Relaxed structures from a DFT study of Zr-Si divacancy in ZrSi2 (Cmcm)

They can include metastable forms and reference structures, such as a clean host or a free molecule. Learned potentials proposed many of the starting structures, and made any amorphous part.

A periodic cell (Si63Zr31), relaxed in r2SCAN:
94
Lattice="-7.3756 0 7.3328 -7.3756 0 -7.3328 0 -14.8658 -7.3328" pbc="T T T"
Zr -7.377 -13.309 -13.752
Si -9.193 -14.236 -11.901
Si -5.559 -14.196 -11.922
Si -7.376 -11.152 -11.919
Zr -11.07 -13.297 -10.095
Zr -7.372 -13.306 -10.082
Zr -3.682 -13.292 -10.096
Si -9.223 -11.16 -10.09
Si -5.528 -11.157 -10.089
Si -7.371 -8.184 -10.079
Si -9.234 -14.208 -8.313
Si -5.516 -14.158 -8.288
Si -11.062 -11.155 -8.255
Si -7.375 -11.154 -8.264
Si -3.686 -11.15 -8.251
Zr -5.525 -8.992 -8.252
Si -12.888 -14.194 -8.224
Si -1.855 -14.162 -8.21
Zr -9.219 -9.001 -8.249
Si -7.374 -6.647 -8.245
Zr -11.056 -13.296 -6.412
Zr -7.375 -13.299 -6.437
Zr -3.694 -13.295 -6.406
Si -12.903 -11.16 -6.414
Si -9.222 -11.159 -6.427
Si -5.528 -11.157 -6.424
Si -1.846 -11.159 -6.41
Si -11.058 -8.162 -6.409
Si -7.375 -8.187 -6.418
Si -3.69 -8.16 -6.426
Zr -9.211 -5.836 -6.421
Zr -5.538 -5.838 -6.402
Si -7.363 -3.631 -6.382
Si -9.213 -14.077 -4.588
Si -5.531 -14.116 -4.571
Si -7.374 -11.15 -4.584
Si -11.061 -11.141 -4.587
Si -3.686 -11.146 -4.582
Zr -12.901 -8.992 -4.584
Zr -9.22 -8.994 -4.585
Zr -5.534 -8.999 -4.586
Zr -1.844 -8.999 -4.587
Si -11.055 -6.578 -4.571
Si -7.375 -6.641 -4.588
Si -3.695 -6.645 -4.578
Si -9.142 -3.612 -4.614
Si -5.579 -3.629 -4.58
Si -3.692 -8.184 -2.75
Si -11.056 -8.144 -2.751
Zr -12.955 -5.859 -2.752
Zr -1.838 -5.861 -2.75
Zr -9.157 -5.823 -2.754
Zr -5.544 -5.824 -2.755
Si -7.381 -3.637 -2.778
Si -9.109 -1.008 -2.833
Si -5.656 -0.879 -2.818
Zr -7.377 -13.297 -2.733
Si -9.22 -11.157 -2.746
Si -5.528 -11.159 -2.746
Si -7.382 -8.166 -2.75
Si -3.675 -3.714 -2.747
Si -7.375 -11.154 -0.906
Zr -9.223 -8.995 -0.915
Zr -5.531 -9.001 -0.915
Si -11.059 -6.577 -0.933
Si -7.376 -6.64 -0.916
Si -3.687 -6.646 -0.922
Si -12.927 -3.708 -0.923
Si -9.212 -3.715 -0.904
Si -5.526 -3.705 -0.905
Si -1.853 -3.702 -0.934
Zr -11.06 -1.563 -0.876
Zr -7.362 -1.566 -0.885
Zr -3.687 -1.554 -0.911
Si -7.374 -8.198 0.91
Zr -9.216 -5.872 0.933
Zr -5.532 -5.871 0.904
Si -11.05 -3.728 0.898
Si -7.374 -3.725 0.918
Si -3.694 -3.729 0.938
Si -9.228 -0.751 0.923
Si -5.523 -0.749 0.918
Si -13.043 -0.906 0.985
Si -1.706 -0.903 0.982
Si -7.374 -6.667 2.747
Si -9.237 -3.711 2.749
Si -5.541 -3.716 2.749
Zr -11.069 -1.568 2.743
Zr -7.385 -1.563 2.749
Zr -3.683 -1.572 2.699
Si -7.357 -3.719 4.58
Si -5.484 -0.822 4.576
Si -9.237 -0.739 4.573
Zr -7.387 -1.564 6.372

A periodic cell (Si63Zr31), relaxed in r2SCAN:
94
Lattice="-7.3756 0 7.3328 -7.3756 0 -7.3328 0 -14.8658 -7.3328" pbc="T T T"
Zr -7.37 -13.288 -13.751
Si -9.22 -14.082 -11.913
Si -5.528 -14.118 -11.926
Si -7.373 -11.12 -11.921
Zr -11.068 -13.286 -10.087
Zr -7.376 -13.279 -10.087
Zr -3.689 -13.28 -10.085
Si -9.22 -11.126 -10.096
Si -5.532 -11.125 -10.08
Si -7.357 -8.087 -10.111
Si -12.901 -14.136 -8.251
Si -9.227 -14.114 -8.252
Si -5.537 -14.097 -8.252
Si -1.841 -14.096 -8.256
Si -11.066 -11.123 -8.256
Si -7.374 -11.121 -8.256
Zr -9.222 -8.983 -8.268
Si -3.693 -11.12 -8.244
Zr -5.54 -8.984 -8.239
Si -7.329 -6.593 -8.245
Zr -11.065 -13.286 -6.417
Zr -7.379 -13.281 -6.416
Zr -3.689 -13.281 -6.415
Si -12.906 -11.139 -6.415
Si -9.219 -11.13 -6.417
Si -5.532 -11.135 -6.419
Si -1.845 -11.129 -6.415
Si -11.059 -8.204 -6.413
Si -7.377 -8.165 -6.431
Si -3.662 -8.044 -6.434
Zr -9.231 -5.852 -6.418
Zr -5.529 -5.842 -6.367
Si -7.387 -3.698 -6.418
Si -3.551 -6.511 -4.65
Si -9.22 -14.093 -4.584
Si -5.535 -14.12 -4.576
Si -11.067 -11.121 -4.575
Si -7.374 -11.123 -4.578
Si -3.692 -11.122 -4.591
Zr -12.901 -8.984 -4.59
Zr -9.221 -8.981 -4.564
Zr -5.539 -8.986 -4.596
Zr -1.847 -8.972 -4.582
Si -11.073 -6.664 -4.592
Si -7.369 -6.666 -4.587
Si -9.22 -3.689 -4.587
Si -5.54 -3.685 -4.606
Zr -7.377 -1.543 -4.573
Si -5.531 -11.13 -2.751
Si -3.701 -8.119 -2.792
Zr -12.905 -5.851 -2.792
Zr -5.533 -5.86 -2.758
Zr -9.208 -5.849 -2.784
Si -11.057 -3.699 -2.765
Si -7.371 -3.709 -2.765
Si -9.221 -0.773 -2.753
Zr -7.37 -13.288 -2.75
Si -9.22 -11.126 -2.737
Si -11.079 -8.07 -2.686
Si -7.361 -8.122 -2.713
Zr -1.857 -5.851 -2.708
Si -3.699 -3.712 -2.735
Si -5.532 -0.769 -2.747
Si -7.373 -11.123 -0.913
Zr -9.217 -8.975 -0.919
Zr -5.527 -8.988 -0.906
Si -3.707 -6.675 -0.909
Si -7.503 -6.535 -0.85
Si -9.226 -3.777 -0.892
Si -5.521 -3.7 -0.922
Si -1.827 -3.695 -0.916
Zr -11.002 -1.591 -0.915
Zr -7.389 -1.589 -0.914
Zr -3.683 -1.554 -0.919
Si -10.954 -6.402 -0.834
Si -7.404 -8.085 0.92
Zr -5.539 -5.847 0.921
Si -10.988 -3.802 0.944
Si -7.425 -3.786 0.911
Si -3.707 -3.703 0.914
Si -12.9 -0.836 0.901
Si -9.22 -0.773 0.919
Si -5.54 -0.77 0.909
Si -1.843 -0.748 0.917
Si -7.513 -6.508 2.679
Si -9.209 -3.784 2.713
Zr -7.383 -1.577 2.732
Zr -3.685 -1.542 2.73
Si -5.52 -3.686 2.766
Zr -11.056 -1.579 2.752
Si -7.398 -3.707 4.586
Si -9.22 -0.767 4.575
Si -5.529 -0.838 4.596
Zr -7.424 -1.555 6.416

A periodic cell (Si63Zr31), relaxed in r2SCAN:
94
Lattice="-7.3756 0 7.3328 -7.3756 0 -7.3328 0 -14.8658 -7.3328" pbc="T T T"
Zr -7.379 -13.313 -13.749
Si -9.207 -14.246 -11.918
Si -5.564 -14.195 -11.918
Si -7.378 -11.152 -11.918
Zr -11.073 -13.294 -10.095
Zr -7.379 -13.313 -10.087
Zr -3.688 -13.293 -10.092
Si -9.223 -11.157 -10.095
Si -5.534 -11.164 -10.084
Si -7.36 -8.162 -10.082
Si -9.237 -14.176 -8.307
Si -5.517 -14.182 -8.28
Si -11.065 -11.153 -8.257
Si -7.377 -11.16 -8.266
Zr -9.211 -9.001 -8.263
Si -7.37 -6.609 -8.253
Si -12.893 -14.182 -8.223
Si -1.862 -14.176 -8.197
Si -3.689 -11.153 -8.246
Zr -5.537 -8.996 -8.244
Si -11.058 -8.221 -6.453
Si -7.334 -3.637 -6.454
Zr -11.064 -13.293 -6.411
Zr -7.377 -13.3 -6.434
Zr -3.697 -13.294 -6.408
Si -12.91 -11.164 -6.419
Si -9.223 -11.163 -6.43
Si -5.532 -11.156 -6.421
Si -1.847 -11.157 -6.409
Si -3.69 -8.16 -6.426
Si -7.391 -8.145 -6.419
Zr -9.194 -5.825 -6.402
Zr -5.537 -5.82 -6.415
Si -5.527 -14.124 -4.585
Si -9.222 -14.049 -4.585
Si -11.065 -11.154 -4.585
Si -7.375 -11.15 -4.585
Si -3.69 -11.141 -4.585
Zr -12.905 -9.014 -4.585
Zr -9.219 -9.016 -4.585
Zr -5.54 -8.989 -4.585
Zr -1.839 -8.99 -4.585
Si -11.05 -6.797 -4.585
Si -7.373 -6.621 -4.585
Si -3.693 -6.638 -4.585
Si -10.971 -4.437 -4.586
Si -5.558 -3.634 -4.585
Si -8.886 -3.381 -4.586
Si -5.532 -11.156 -2.75
Si -7.391 -8.146 -2.752
Zr -1.838 -5.854 -2.756
Zr -12.913 -5.849 -2.775
Zr -9.194 -5.825 -2.769
Zr -5.536 -5.82 -2.755
Si -9.126 -0.969 -2.815
Si -5.671 -0.897 -2.824
Zr -7.376 -13.3 -2.736
Si -9.223 -11.163 -2.74
Si -11.058 -8.222 -2.717
Si -3.69 -8.16 -2.744
Si -3.675 -3.71 -2.726
Si -7.335 -3.637 -2.716
Si -12.884 -3.685 -0.957
Zr -3.689 -1.527 -0.958
Si -7.377 -11.16 -0.905
Zr -9.211 -9.001 -0.907
Zr -5.537 -8.997 -0.926
Si -11.057 -6.593 -0.936
Si -7.37 -6.609 -0.918
Si -3.682 -6.593 -0.902
Si -9.244 -3.691 -0.936
Si -5.509 -3.685 -0.881
Si -1.868 -3.692 -0.902
Zr -11.065 -1.527 -0.88
Zr -7.38 -1.544 -0.878
Si -7.36 -8.162 0.912
Zr -9.213 -5.854 0.918
Zr -5.537 -5.849 0.937
Si -11.05 -3.71 0.888
Si -7.401 -3.708 0.865
Si -5.495 -0.809 0.916
Si -9.239 -0.725 0.926
Si -1.751 -0.969 0.977
Si -13.046 -0.897 0.986
Si -7.374 -6.648 2.748
Si -9.24 -3.703 2.747
Si -5.757 -3.659 2.747
Zr -11.071 -1.56 2.748
Zr -3.687 -1.567 2.748
Zr -7.405 -1.531 2.747
Si -7.4 -3.707 4.63
Si -5.495 -0.809 4.579
Si -9.239 -0.725 4.569
Zr -7.38 -1.544 6.373

A periodic cell (Si63Zr31), relaxed in r2SCAN:
94
Lattice="-7.3756 0 7.3328 -7.3756 0 -7.3328 0 -14.8658 -7.3328" pbc="T T T"
Zr -7.387 -13.295 -13.749
Si -9.2 -14.257 -11.885
Si -5.545 -14.157 -11.933
Si -7.368 -11.135 -11.936
Zr -11.046 -13.299 -10.115
Zr -7.349 -13.274 -10.104
Zr -3.669 -13.287 -10.111
Si -9.209 -11.153 -10.106
Si -5.521 -11.149 -10.106
Si -7.36 -8.182 -10.098
Si -9.2 -14.306 -8.392
Si -5.508 -14.158 -8.309
Si -11.04 -11.151 -8.276
Si -7.365 -11.144 -8.28
Si -3.677 -11.143 -8.268
Zr -9.205 -8.986 -8.27
Zr -5.517 -8.988 -8.271
Si -7.36 -6.634 -8.267
Si -1.841 -14.154 -8.225
Si -12.889 -14.13 -8.224
Zr -7.373 -13.294 -6.461
Zr -11.024 -13.291 -6.441
Zr -3.668 -13.288 -6.432
Si -12.891 -11.153 -6.428
Si -9.209 -11.15 -6.448
Si -5.519 -11.152 -6.442
Si -1.837 -11.144 -6.431
Si -11.045 -8.172 -6.436
Si -7.36 -8.175 -6.436
Si -3.678 -8.171 -6.437
Zr -9.194 -5.812 -6.429
Zr -5.525 -5.819 -6.428
Si -7.361 -3.621 -6.395
Si -9.197 -14.055 -4.586
Si -5.531 -14.057 -4.611
Si -11.053 -11.136 -4.61
Si -7.36 -11.14 -4.606
Si -3.664 -11.145 -4.605
Zr -12.891 -8.989 -4.604
Zr -9.204 -8.993 -4.602
Zr -5.519 -8.996 -4.602
Zr -1.832 -8.983 -4.604
Si -11.042 -6.632 -4.603
Si -7.362 -6.637 -4.601
Si -3.679 -6.636 -4.601
Si -9.164 -3.612 -4.594
Si -5.55 -3.626 -4.596
Si -5.726 -0.891 -2.863
Si -5.514 -11.152 -2.766
Si -9.209 -11.149 -2.761
Si -11.046 -8.172 -2.769
Si -7.361 -8.175 -2.768
Si -3.677 -8.174 -2.768
Zr -12.889 -5.835 -2.77
Zr -9.198 -5.826 -2.776
Zr -5.527 -5.807 -2.776
Zr -1.829 -5.845 -2.769
Si -11.02 -3.651 -2.768
Si -3.661 -3.699 -2.767
Si -7.375 -3.593 -2.82
Zr -7.358 -13.29 -2.746
Si -7.363 -11.141 -0.92
Zr -9.207 -8.989 -0.937
Zr -5.516 -8.995 -0.936
Si -11.049 -6.628 -0.936
Si -7.362 -6.63 -0.939
Si -3.675 -6.631 -0.936
Si -12.889 -3.686 -0.94
Si -9.209 -3.666 -0.946
Si -5.516 -3.684 -0.921
Si -1.829 -3.69 -0.944
Zr -7.372 -1.558 -0.883
Zr -11.08 -1.541 -0.875
Zr -3.681 -1.543 -0.924
Si -7.36 -8.18 0.892
Zr -9.204 -5.847 0.9
Zr -5.517 -5.847 0.899
Si -11.04 -3.699 0.898
Si -7.361 -3.703 0.891
Si -3.681 -3.691 0.897
Si -9.217 -0.695 0.914
Si -5.516 -0.741 0.903
Si -1.676 -0.87 1.017
Si -13.032 -0.846 0.974
Si -7.36 -6.652 2.732
Si -9.21 -3.691 2.729
Si -5.501 -3.685 2.731
Zr -7.359 -1.552 2.729
Zr -11.057 -1.549 2.736
Zr -3.681 -1.54 2.703
Si -7.359 -3.706 4.563
Si -9.218 -0.717 4.566
Si -5.469 -0.716 4.564
Zr -7.363 -1.552 6.369

A periodic cell (Si63Zr31), relaxed in r2SCAN:
94
Lattice="-7.3756 0 7.3328 -7.3756 0 -7.3328 0 -14.8658 -7.3328" pbc="T T T"
Zr -7.37 -13.296 -13.728
Si -9.216 -14.103 -11.896
Si -5.528 -14.112 -11.891
Si -7.364 -11.13 -11.897
Zr -11.064 -13.299 -10.061
Zr -7.375 -13.295 -10.06
Zr -3.688 -13.295 -10.058
Si -9.218 -11.143 -10.063
Si -5.528 -11.134 -10.056
Si -7.37 -8.08 -10.073
Si -12.904 -14.108 -8.231
Si -9.224 -14.108 -8.231
Si -5.537 -14.104 -8.235
Si -1.839 -14.104 -8.235
Si -11.064 -11.125 -8.239
Si -7.376 -11.129 -8.229
Si -3.688 -11.127 -8.221
Zr -9.216 -8.988 -8.238
Zr -5.536 -8.997 -8.23
Si -7.171 -6.58 -8.16
Zr -11.064 -13.284 -6.392
Zr -7.382 -13.296 -6.395
Zr -3.688 -13.3 -6.399
Si -5.527 -11.152 -6.392
Si -1.849 -11.153 -6.392
Si -12.914 -11.14 -6.393
Si -9.214 -11.14 -6.393
Si -11.064 -8.249 -6.412
Si -3.688 -8.225 -6.362
Si -7.347 -8.149 -6.395
Zr -9.201 -5.87 -6.431
Si -7.336 -3.786 -6.387
Si -3.688 -6.49 -4.786
Si -7.2 -6.562 -4.674
Si -9.224 -14.112 -4.559
Si -5.535 -14.103 -4.563
Si -7.388 -11.13 -4.564
Si -3.688 -11.149 -4.559
Si -11.064 -6.715 -4.618
Si -5.577 -3.788 -4.57
Si -9.222 -3.699 -4.594
Zr -7.374 -1.58 -4.572
Si -11.064 -11.118 -4.542
Zr -12.897 -8.978 -4.545
Zr -9.23 -8.978 -4.545
Zr -5.53 -9.014 -4.55
Zr -1.846 -9.014 -4.55
Zr -12.967 -5.872 -2.879
Zr -9.161 -5.872 -2.879
Si -3.688 -8.104 -2.802
Si -11.064 -3.755 -2.751
Zr -7.377 -13.295 -2.727
Si -9.224 -11.134 -2.724
Si -5.534 -11.143 -2.73
Si -7.382 -8.08 -2.74
Zr -5.525 -5.875 -2.715
Zr -1.851 -5.875 -2.715
Si -7.374 -3.724 -2.742
Si -3.688 -3.737 -2.709
Si -9.22 -0.78 -2.736
Si -5.538 -0.794 -2.73
Si -11.064 -7.893 -2.573
Si -7.376 -11.129 -0.896
Zr -9.216 -8.997 -0.898
Zr -5.536 -8.988 -0.905
Si -3.688 -6.71 -0.906
Si -12.899 -3.807 -0.867
Si -9.229 -3.807 -0.867
Si -5.526 -3.712 -0.909
Si -1.85 -3.712 -0.909
Zr -11.064 -1.601 -0.907
Zr -7.395 -1.609 -0.89
Zr -3.688 -1.564 -0.901
Si -7.581 -6.58 -0.827
Zr -11.064 -5.962 -0.415
Si -7.405 -8.149 0.938
Zr -5.551 -5.87 0.902
Si -7.417 -3.786 0.946
Si -3.688 -3.724 0.919
Si -12.9 -0.775 0.937
Si -9.227 -0.775 0.937
Si -5.539 -0.77 0.928
Si -1.837 -0.77 0.928
Si -11.063 -3.745 1.005
Si -7.552 -6.562 2.659
Si -5.53 -3.699 2.739
Si -9.175 -3.788 2.763
Zr -11.064 -1.629 2.76
Zr -7.378 -1.58 2.761
Zr -3.688 -1.563 2.756
Si -7.378 -3.724 4.591
Si -9.214 -0.794 4.603
Si -5.532 -0.78 4.597
Zr -7.357 -1.609 6.443
